Relaxed surfaces of TeIn2 (P-3m1)

Miller indices refer to the conventional cell with roughly a = 4.3 Å, c = 6.5 Å. A slab's termination, or an adsorbate's site, needn't be the most stable one. Unless it was free, the lattice is the bulk crystal's, which may come from another functional.

A (0001) slab (6 In and 3 Te atoms), relaxed in r2SCAN+rVV10:
9
Lattice="4.361 0 0 -2.1805 3.7768 0 0 0 28.9553" pbc="T T F"
In 2.181 1.259 7.117
Te 0 0 9.009
In 0 2.518 10.817
In 2.181 1.259 12.664
Te 0 0 14.478
In 0 2.518 16.291
In 2.181 1.259 18.139
Te 0 0 19.947
In 0 2.518 21.839
